Relaxed surfaces of HgMn6O13 (P-1)

Miller indices refer to the conventional cell with roughly a = 10.3 Å, b = 10.3 Å, c = 6.1 Å, alpha = 84.2°, beta = 67.5°, gamma = 119.8°. A slab's termination, or an adsorbate's site, needn't be the most stable one. Unless it was free, the lattice is the bulk crystal's, which may come from another functional.

A (001) slab (4 Hg, 24 Mn and 52 O atoms, net moment 72 μB), relaxed in r2SCAN+U:
80
Lattice="10.308 0 0 5.1341 8.9682 0 0 0 24.4038" pbc="T T F"
Hg 5.741 6.008 7.774
O 4.349 4.567 8.447
O 7.671 5.39 8.434
O 5.283 7.967 8.374
O 8.545 0.736 8.614
O 3.771 2.02 8.644
O 6.561 2.754 8.576
O 10.173 6.174 8.636
O 12.907 6.876 8.583
O 8.156 8.264 8.579
O 10.91 8.95 8.608
O 1.026 1.431 8.656
O 9.38 3.408 8.658
O 12.087 4.107 8.676
Mn 6.968 1.127 9.531
Mn 4.968 3.194 9.535
Mn 7.765 3.897 9.525
Mn 8.543 6.638 9.537
Mn 14.095 8.051 9.515
Mn 6.555 8.734 9.525
Mn 4.186 0.426 9.581
Mn 9.754 1.831 9.613
Mn 2.21 2.517 9.629
Mn 10.542 4.585 9.621
Mn 13.318 5.279 9.566
Mn 11.321 7.34 9.57
O 7.005 7.18 10.432
O 10.153 0.182 10.518
O 2.609 0.882 10.533
O 5.391 1.591 10.528
O 8.122 2.284 10.54
O 3.435 3.679 10.549
O 8.905 5.049 10.531
O 11.728 5.752 10.539
O 4.102 6.487 10.464
O 9.73 7.79 10.509
O 12.509 8.516 10.491
O 10.929 2.972 10.588
O 6.214 4.187 10.592
Hg 5.729 6.283 11.958
Hg 6.59 3.023 12.456
O 6.097 5.104 13.815
O 11.69 6.314 13.82
O 7.335 0.136 13.889
O 10.114 0.771 13.92
O 2.581 1.498 13.901
O 8.21 2.798 13.942
O 10.891 3.535 13.87
O 3.408 4.242 13.877
O 8.876 5.608 13.86
O 4.19 7.007 13.865
O 6.921 7.698 13.884
O 9.698 8.407 13.876
O 5.308 2.108 13.978
Mn 11.299 1.951 14.841
Mn 9.301 4.007 14.84
Mn 12.077 4.705 14.789
Mn 10.098 6.772 14.778
Mn 12.866 7.457 14.792
Mn 8.124 8.864 14.83
Mn 5.757 0.554 14.883
Mn 8.529 1.233 14.892
Mn 3.773 2.653 14.871
Mn 4.546 5.394 14.883
Mn 7.345 6.088 14.876
Mn 5.347 8.159 14.882
O 10.528 5.18 15.732
O 13.239 5.881 15.749
O 11.284 7.854 15.75
O 1.401 0.342 15.803
O 4.158 1.026 15.829
O 9.714 2.413 15.826
O 2.138 3.117 15.773
O 5.75 6.535 15.833
O 8.539 7.266 15.767
O 14.074 8.55 15.793
O 7.032 1.308 16.038
O 4.644 3.904 15.973
O 7.952 4.709 15.954
Hg 6.56 3.252 16.633

A (001) slab with H2O added as an adsorbate (2 H, 4 Hg, 24 Mn and 53 O atoms, net moment 72 μB), relaxed in r2SCAN+U with the first 26 atoms held:
83
Lattice="10.308 0 0 5.1341 8.9682 0 0 0 24.4038" pbc="T T F"
Hg 5.82 5.995 6.513
O 5.347 7.947 7.106
O 4.421 4.546 7.183
O 7.737 5.364 7.181
O 6.631 2.732 7.319
O 12.973 6.855 7.316
O 8.222 8.237 7.319
O 10.978 8.929 7.347
O 8.611 0.718 7.353
O 1.092 1.411 7.392
O 3.839 1.999 7.377
O 9.447 3.387 7.404
O 12.152 4.087 7.412
O 10.235 6.15 7.381
Mn 14.16 8.03 8.245
Mn 4.254 0.404 8.315
Mn 7.035 1.107 8.273
Mn 5.033 3.173 8.267
Mn 7.836 3.873 8.275
Mn 3.079 5.255 8.298
Mn 8.607 6.616 8.285
Mn 11.39 7.317 8.306
Mn 6.621 8.711 8.261
Mn 9.82 1.809 8.356
Mn 2.276 2.495 8.363
Mn 10.609 4.564 8.366
O 4.178 6.467 9.184
O 7.067 7.166 9.182
O 9.802 7.77 9.249
O 12.576 8.491 9.228
O 10.218 0.16 9.253
O 2.68 0.863 9.267
O 5.455 1.568 9.263
O 8.192 2.258 9.289
O 11 2.951 9.329
O 3.5 3.66 9.282
O 6.278 4.153 9.338
O 8.975 5.025 9.28
O 11.802 5.732 9.277
Hg 5.747 6.241 10.688
Hg 6.574 2.961 11.212
O 6.088 5.067 12.523
O 5.224 1.952 12.594
O 3.373 4.179 12.631
O 8.86 5.528 12.641
O 11.67 6.242 12.628
O 7.323 0.062 12.669
O 10.09 0.709 12.718
O 2.537 1.392 12.68
O 8.239 2.734 12.657
O 10.88 3.465 12.654
O 4.158 6.958 12.658
O 6.898 7.627 12.666
O 9.663 8.303 12.662
Mn 5.728 0.497 13.614
Mn 11.296 1.87 13.635
Mn 3.796 2.591 13.607
Mn 9.303 3.914 13.586
Mn 12.075 4.628 13.586
Mn 4.548 5.282 13.645
Mn 7.3 6.034 13.607
Mn 10.081 6.694 13.575
Mn 12.852 7.39 13.595
Mn 8.103 8.794 13.625
Mn 8.498 1.199 13.662
Mn 5.306 8.092 13.673
O 2.162 3.044 14.546
O 10.49 5.09 14.532
O 13.245 5.786 14.539
O 11.257 7.806 14.538
O 1.384 0.268 14.598
O 4.157 0.962 14.582
O 9.688 2.355 14.601
O 4.808 3.758 14.589
O 5.74 6.456 14.594
O 8.498 7.151 14.559
O 14.039 8.506 14.591
O 6.944 1.406 14.701
O 7.82 4.525 14.724
H 8.168 4.914 15.545
Hg 6.469 2.633 16.238
H 5.452 4.315 17.637
O 6.205 3.744 17.834

A (001) slab with H2O added as an adsorbate (2 H, 4 Hg, 24 Mn and 53 O atoms, net moment 72 μB), relaxed in r2SCAN+U with the first 26 atoms held:
83
Lattice="10.308 0 0 5.1341 8.9682 0 0 0 24.4038" pbc="T T F"
Hg 5.82 5.995 6.513
O 5.347 7.947 7.106
O 4.421 4.546 7.183
O 7.737 5.364 7.181
O 6.631 2.732 7.319
O 12.973 6.855 7.316
O 8.222 8.237 7.319
O 10.978 8.929 7.347
O 8.611 0.718 7.353
O 1.092 1.411 7.392
O 3.839 1.999 7.377
O 9.447 3.387 7.404
O 12.152 4.087 7.412
O 10.235 6.15 7.381
Mn 14.16 8.03 8.245
Mn 4.254 0.404 8.315
Mn 7.035 1.107 8.273
Mn 5.033 3.173 8.267
Mn 7.836 3.873 8.275
Mn 3.079 5.255 8.298
Mn 8.607 6.616 8.285
Mn 11.39 7.317 8.306
Mn 6.621 8.711 8.261
Mn 9.82 1.809 8.356
Mn 2.276 2.495 8.363
Mn 10.609 4.564 8.366
O 4.179 6.467 9.185
O 7.069 7.168 9.183
O 9.802 7.77 9.249
O 12.576 8.491 9.228
O 10.219 0.161 9.253
O 2.68 0.862 9.267
O 5.455 1.568 9.265
O 8.193 2.257 9.286
O 11 2.951 9.328
O 3.5 3.659 9.282
O 6.274 4.154 9.338
O 8.975 5.025 9.28
O 11.802 5.732 9.277
Hg 5.773 6.238 10.686
Hg 6.542 2.961 11.212
O 6.032 5.045 12.517
O 5.208 1.961 12.648
O 10.842 3.438 12.643
O 3.324 4.157 12.606
O 8.826 5.527 12.616
O 11.627 6.236 12.616
O 7.271 0.047 12.691
O 10.047 0.671 12.719
O 2.492 1.382 12.673
O 8.193 2.683 12.652
O 4.118 6.941 12.658
O 6.844 7.617 12.676
O 9.632 8.308 12.669
Mn 5.682 0.482 13.647
Mn 11.24 1.862 13.625
Mn 3.721 2.561 13.591
Mn 9.221 3.916 13.592
Mn 12.012 4.61 13.557
Mn 4.481 5.278 13.605
Mn 7.286 5.974 13.623
Mn 10.039 6.682 13.574
Mn 12.804 7.374 13.596
Mn 8.052 8.766 13.62
Mn 8.462 1.169 13.669
Mn 5.274 8.07 13.682
O 2.1 3.027 14.536
O 10.457 5.079 14.509
O 13.196 5.769 14.527
O 11.217 7.784 14.55
O 1.338 0.248 14.603
O 4.098 0.954 14.592
O 9.64 2.335 14.6
O 4.672 3.768 14.614
O 7.814 4.54 14.623
O 5.691 6.401 14.628
O 8.464 7.15 14.551
O 14.003 8.476 14.602
O 6.942 1.339 14.785
Hg 6.511 3.085 15.778
H 5.928 5.582 16.226
O 5.907 4.898 16.945
H 4.961 4.793 17.122

A (001) slab with NH3 added as an adsorbate (3 H, 4 Hg, 24 Mn, 1 N and 52 O atoms, net moment 72 μB), relaxed in r2SCAN+U with the first 26 atoms held:
84
Lattice="10.308 0 0 5.1341 8.9682 0 0 0 24.4038" pbc="T T F"
Hg 5.82 5.995 6.513
O 5.347 7.947 7.106
O 4.421 4.546 7.183
O 7.737 5.364 7.181
O 6.631 2.732 7.319
O 12.973 6.855 7.316
O 8.222 8.237 7.319
O 10.978 8.929 7.347
O 8.611 0.718 7.353
O 1.092 1.411 7.392
O 3.839 1.999 7.377
O 9.447 3.387 7.404
O 12.152 4.087 7.412
O 10.235 6.15 7.381
Mn 14.16 8.03 8.245
Mn 4.254 0.404 8.315
Mn 7.035 1.107 8.273
Mn 5.033 3.173 8.267
Mn 7.836 3.873 8.275
Mn 3.079 5.255 8.298
Mn 8.607 6.616 8.285
Mn 11.39 7.317 8.306
Mn 6.621 8.711 8.261
Mn 9.82 1.809 8.356
Mn 2.276 2.495 8.363
Mn 10.609 4.564 8.366
O 4.179 6.467 9.185
O 7.069 7.168 9.182
O 9.802 7.77 9.249
O 12.576 8.491 9.228
O 10.219 0.161 9.254
O 2.68 0.862 9.267
O 5.455 1.568 9.265
O 8.193 2.257 9.286
O 11 2.951 9.328
O 3.5 3.66 9.282
O 6.275 4.153 9.338
O 8.975 5.025 9.28
O 11.802 5.732 9.277
Hg 5.771 6.238 10.686
Hg 6.544 2.956 11.214
O 6.036 5.041 12.51
O 5.204 1.946 12.637
O 8.208 2.673 12.637
O 10.854 3.429 12.648
O 3.329 4.147 12.613
O 8.833 5.522 12.615
O 11.631 6.227 12.622
O 7.275 0.039 12.691
O 10.053 0.666 12.723
O 2.496 1.373 12.682
O 4.119 6.935 12.66
O 6.849 7.613 12.679
O 9.634 8.298 12.673
Mn 5.682 0.474 13.642
Mn 11.246 1.856 13.631
Mn 3.732 2.556 13.597
Mn 9.223 3.91 13.588
Mn 12.019 4.601 13.565
Mn 4.49 5.267 13.609
Mn 7.288 5.96 13.622
Mn 10.043 6.672 13.579
Mn 12.809 7.366 13.6
Mn 8.054 8.757 13.626
Mn 8.469 1.164 13.663
Mn 5.278 8.059 13.682
O 2.109 3.02 14.546
O 10.458 5.07 14.515
O 13.203 5.762 14.532
O 1.342 0.238 14.611
O 4.105 0.945 14.597
O 9.641 2.328 14.601
O 4.704 3.755 14.605
O 7.809 4.516 14.606
O 5.693 6.395 14.62
O 8.466 7.137 14.558
O 11.219 7.778 14.555
O 14.006 8.472 14.604
O 6.938 1.349 14.772
Hg 6.531 3.011 15.853
H 5.903 5.464 16.296
N 6.126 4.763 17.021
H 6.938 5.087 17.536
H 5.334 4.681 17.648

A (001) slab with NH3 added as an adsorbate (3 H, 4 Hg, 24 Mn, 1 N and 52 O atoms, net moment 72 μB), relaxed in r2SCAN+U with the first 26 atoms held:
84
Lattice="10.308 0 0 5.1341 8.9682 0 0 0 24.4038" pbc="T T F"
Hg 5.82 5.995 6.513
O 5.347 7.947 7.106
O 4.421 4.546 7.183
O 7.737 5.364 7.181
O 6.631 2.732 7.319
O 12.973 6.855 7.316
O 8.222 8.237 7.319
O 10.978 8.929 7.347
O 8.611 0.718 7.353
O 1.092 1.411 7.392
O 3.839 1.999 7.377
O 9.447 3.387 7.404
O 12.152 4.087 7.412
O 10.235 6.15 7.381
Mn 14.16 8.03 8.245
Mn 4.254 0.404 8.315
Mn 7.035 1.107 8.273
Mn 5.033 3.173 8.267
Mn 7.836 3.873 8.275
Mn 3.079 5.255 8.298
Mn 8.607 6.616 8.285
Mn 11.39 7.317 8.306
Mn 6.621 8.711 8.261
Mn 9.82 1.809 8.356
Mn 2.276 2.495 8.363
Mn 10.609 4.564 8.366
O 4.179 6.467 9.185
O 7.068 7.168 9.182
O 9.802 7.77 9.249
O 12.576 8.491 9.228
O 10.219 0.161 9.253
O 2.68 0.862 9.267
O 5.455 1.568 9.265
O 8.192 2.257 9.287
O 11 2.951 9.328
O 3.5 3.66 9.282
O 6.275 4.153 9.338
O 8.975 5.025 9.28
O 11.802 5.732 9.277
Hg 5.771 6.236 10.685
Hg 6.551 2.961 11.215
O 6.043 5.044 12.509
O 5.212 1.947 12.637
O 8.218 2.675 12.637
O 10.863 3.432 12.648
O 3.336 4.149 12.614
O 8.842 5.524 12.615
O 11.64 6.228 12.622
O 7.284 0.04 12.691
O 10.061 0.669 12.723
O 2.505 1.376 12.682
O 4.127 6.937 12.661
O 6.858 7.615 12.679
O 9.643 8.3 12.673
Mn 5.691 0.476 13.642
Mn 11.255 1.858 13.631
Mn 3.74 2.558 13.598
Mn 9.231 3.912 13.588
Mn 12.026 4.603 13.566
Mn 4.498 5.269 13.611
Mn 7.297 5.962 13.621
Mn 10.051 6.674 13.579
Mn 12.818 7.368 13.6
Mn 8.063 8.759 13.625
Mn 8.478 1.166 13.663
Mn 5.287 8.062 13.682
O 2.117 3.022 14.547
O 10.466 5.072 14.516
O 13.211 5.764 14.533
O 1.351 0.24 14.61
O 4.114 0.947 14.597
O 9.649 2.33 14.601
O 4.713 3.757 14.607
O 7.816 4.518 14.606
O 5.702 6.398 14.62
O 8.475 7.138 14.558
O 11.228 7.78 14.555
O 14.014 8.474 14.604
O 6.947 1.351 14.774
Hg 6.54 3.009 15.857
H 5.929 5.461 16.3
N 6.103 4.751 17.029
H 5.268 4.659 17.595
H 6.877 5.062 17.604

A (001) slab (4 Hg, 24 Mn and 52 O atoms, net moment 72 μB), relaxed in r2SCAN+U with the first 26 atoms held:
80
Lattice="10.308 0 0 5.1341 8.9682 0 0 0 24.4038" pbc="T T F"
Hg 5.82 5.995 6.513
O 5.347 7.947 7.106
O 4.421 4.546 7.183
O 7.737 5.364 7.181
O 6.631 2.732 7.319
O 12.973 6.855 7.316
O 8.222 8.237 7.319
O 10.978 8.929 7.347
O 8.611 0.718 7.353
O 1.092 1.411 7.392
O 3.839 1.999 7.377
O 9.447 3.387 7.404
O 12.152 4.087 7.412
O 10.235 6.15 7.381
Mn 14.16 8.03 8.245
Mn 4.254 0.404 8.315
Mn 7.035 1.107 8.273
Mn 5.033 3.173 8.267
Mn 7.836 3.873 8.275
Mn 3.079 5.255 8.298
Mn 8.607 6.616 8.285
Mn 11.39 7.317 8.306
Mn 6.621 8.711 8.261
Mn 9.82 1.809 8.356
Mn 2.276 2.495 8.363
Mn 10.609 4.564 8.366
O 4.181 6.466 9.184
O 7.067 7.166 9.181
O 9.801 7.77 9.249
O 12.576 8.49 9.228
O 10.219 0.16 9.254
O 2.68 0.862 9.267
O 5.455 1.569 9.265
O 8.192 2.258 9.287
O 11 2.951 9.328
O 3.501 3.659 9.283
O 6.272 4.163 9.333
O 8.974 5.025 9.28
O 11.802 5.732 9.276
Hg 5.766 6.265 10.701
Hg 6.529 3.009 11.201
O 7.249 0.145 12.649
O 10.8 3.54 12.624
O 3.32 4.248 12.619
O 6.023 5.11 12.568
O 8.792 5.613 12.619
O 11.602 6.323 12.572
O 4.102 7.016 12.614
O 6.839 7.703 12.638
O 9.614 8.411 12.634
O 10.025 0.782 12.675
O 2.492 1.502 12.651
O 5.227 2.105 12.718
O 8.113 2.805 12.718
Mn 11.993 4.708 13.534
Mn 10.017 6.778 13.538
Mn 12.782 7.463 13.545
Mn 5.674 0.561 13.642
Mn 11.213 1.956 13.595
Mn 3.687 2.657 13.614
Mn 9.215 4.017 13.604
Mn 4.459 5.4 13.624
Mn 7.261 6.1 13.637
Mn 5.259 8.166 13.63
Mn 8.041 8.869 13.587
Mn 8.442 1.243 13.659
O 2.06 3.123 14.519
O 10.45 5.185 14.487
O 13.155 5.885 14.496
O 8.456 7.275 14.525
O 11.202 7.861 14.509
O 1.316 0.345 14.555
O 4.072 1.036 14.582
O 9.631 2.418 14.586
O 5.661 6.54 14.583
O 13.99 8.554 14.55
O 4.557 3.909 14.717
O 7.875 4.727 14.721
O 6.946 1.326 14.797
Hg 6.474 3.278 15.391
